Relaxed structures: P42/mnm RuO2(100) on P63/mmc Er(0001)

4 cells of RuO2(100) on 5 of Er(0001), with [001] along [1-100]; the film is strained by −0.2% and −0.6% in the plane and +0.3% along its normal. The learned potential PET-MAD placed the film on the substrate, for up to three pairs of terminations. DFT then relaxed up to 6 Å on each side of the interface, with the rest of the substrate held and the rest of the film rigid, and the same atoms of each slab alone.

The interface (25 Er, 48 O and 24 Ru atoms), relaxed in r2SCAN+rVV10:
97
Lattice="0 6.1808 0 -8.9212 -3.0904 0 0 0 40.32" pbc="T T F"
Er -7.136 -2.074 7.065
Er -5.352 1.017 7.065
Er -1.784 1.017 7.065
Er -3.568 4.107 7.065
Er 0 4.107 7.065
Er -5.352 -1.033 9.838
Er -7.136 2.058 9.838
Er -3.568 2.058 9.838
Er 0.001 2.057 9.838
Er -1.784 5.148 9.838
Er -7.137 -2.06 12.726
Er -5.353 1.03 12.726
Er -1.784 1.03 12.726
Er -3.568 4.121 12.726
Er 0 4.12 12.726
Er -8.873 -1.126 15.292
Er -1.853 5.055 15.342
Er -5.402 -1.019 15.438
Er -3.722 2.086 15.66
Er -7.344 2.032 16.416
O -3.666 2.087 17.749
Er -1.814 0.919 18.153
Er -7.393 -0.7 18.547
O -7.08 1.416 18.508
Er -3.621 4.056 18.806
O -0.115 1.414 19.291
Er -4.866 1.097 19.424
O -3.043 -0.064 19.569
O -5.283 3.186 19.903
Er -8.123 2.695 20.207
Ru -1.782 1.916 20.698
Ru -1.834 4.648 20.701
Ru -6.077 -1.469 20.981
O -5.362 0.332 21.445
O -0.843 0.283 21.526
O -0.731 3.358 21.469
Ru -5.599 2.351 21.833
O -3.248 2.022 21.945
O -7.535 1.96 22.146
O -3.131 5.065 22.096
O -7.522 -1.166 22.242
Ru -3.968 0.415 22.984
Ru -3.975 3.614 23.031
Ru -8.52 -2.691 23.084
Ru -8.446 0.36 23.065
O -5.038 1.975 23.785
O -4.863 -1.078 23.919
O -0.467 1.94 23.905
O -0.464 5.01 23.899
O -7.149 0.417 24.446
O -2.667 0.431 24.385
O -7.158 3.501 24.439
O -2.652 3.468 24.411
Ru -6.271 -1.131 25.293
Ru -1.825 1.949 25.3
Ru -6.312 1.96 25.328
Ru -1.823 5.05 25.294
O -5.428 0.411 26.194
O -0.968 0.411 26.194
O -5.428 3.502 26.194
O -0.968 3.502 26.194
O -7.661 -1.13 26.634
O -7.661 1.96 26.634
O -3.2 1.96 26.634
O -3.2 5.051 26.634
Ru -8.498 -2.686 27.537
Ru -8.498 0.405 27.537
Ru -4.038 0.405 27.537
Ru -4.038 3.495 27.537
O -4.891 -1.14 28.416
O -4.891 1.95 28.416
O -0.43 1.95 28.416
O -0.43 5.041 28.416
O -7.121 0.408 28.903
O -2.66 0.408 28.903
O -7.121 3.498 28.903
O -2.66 3.498 28.903
Ru -6.257 -1.137 29.788
Ru -6.257 1.953 29.788
Ru -1.797 1.953 29.788
Ru -1.797 5.044 29.788
O -5.394 0.408 30.67
O -0.934 0.408 30.67
O -5.394 3.498 30.67
O -0.934 3.498 30.67
O -7.596 -1.139 31.186
O -7.596 1.951 31.186
O -3.135 1.951 31.186
O -3.135 5.041 31.186
Ru -8.568 -2.688 32.04
Ru -8.568 0.403 32.04
Ru -4.107 0.403 32.04
Ru -4.107 3.493 32.04
O -4.673 -1.143 32.977
O -4.673 1.948 32.977
O -0.213 1.948 32.977
O -0.213 5.038 32.977

The strained slab of P42/mnm RuO2(100) alone (48 O and 24 Ru atoms), relaxed in r2SCAN+rVV10:
72
Lattice="0 6.1808 0 -8.9212 -3.0904 0 0 0 26.88" pbc="T T F"
O -7.065 0.245 6.866
O -2.605 0.245 6.866
O -7.065 3.336 6.866
O -2.605 3.336 6.866
Ru -6.528 -1.299 7.824
Ru -6.528 1.792 7.824
Ru -2.067 1.792 7.824
Ru -2.067 4.882 7.824
O -5.55 0.246 8.675
O -1.089 0.247 8.675
O -5.55 3.337 8.675
O -1.089 3.337 8.675
O -7.814 -1.299 9.199
O -7.814 1.792 9.199
O -3.353 1.792 9.199
O -3.353 4.882 9.199
Ru -8.68 -2.844 10.073
Ru -8.68 0.246 10.073
Ru -4.22 0.246 10.073
Ru -4.22 3.337 10.073
O -5.095 -1.299 10.952
O -5.095 1.792 10.952
O -0.634 1.792 10.952
O -0.634 4.882 10.952
O -7.327 0.246 11.442
O -2.866 0.246 11.442
O -7.327 3.337 11.442
O -2.866 3.337 11.442
Ru -6.472 -1.298 12.326
Ru -6.472 1.792 12.326
Ru -2.011 1.792 12.326
Ru -2.011 4.883 12.326
O -5.616 0.246 13.217
O -1.155 0.246 13.217
O -5.616 3.336 13.217
O -1.155 3.336 13.217
O -7.849 -1.296 13.658
O -7.849 1.795 13.658
O -3.388 1.795 13.658
O -3.388 4.885 13.658
Ru -8.686 -2.851 14.56
Ru -8.686 0.24 14.56
Ru -4.225 0.24 14.56
Ru -4.225 3.33 14.56
O -5.079 -1.305 15.439
O -5.079 1.785 15.439
O -0.618 1.785 15.439
O -0.618 4.875 15.439
O -7.309 0.243 15.926
O -2.848 0.243 15.926
O -7.309 3.333 15.926
O -2.848 3.333 15.926
Ru -6.445 -1.302 16.811
Ru -6.445 1.788 16.811
Ru -1.984 1.788 16.811
Ru -1.984 4.878 16.811
O -5.582 0.242 17.693
O -1.122 0.242 17.693
O -5.582 3.333 17.693
O -1.122 3.333 17.693
O -7.784 -1.305 18.209
O -7.784 1.786 18.209
O -3.323 1.786 18.209
O -3.323 4.876 18.209
Ru -8.755 -2.853 19.063
Ru -8.755 0.238 19.063
Ru -4.295 0.238 19.063
Ru -4.295 3.328 19.063
O -4.861 -1.308 20
O -4.861 1.783 20
O -0.401 1.783 20
O -0.401 4.873 20
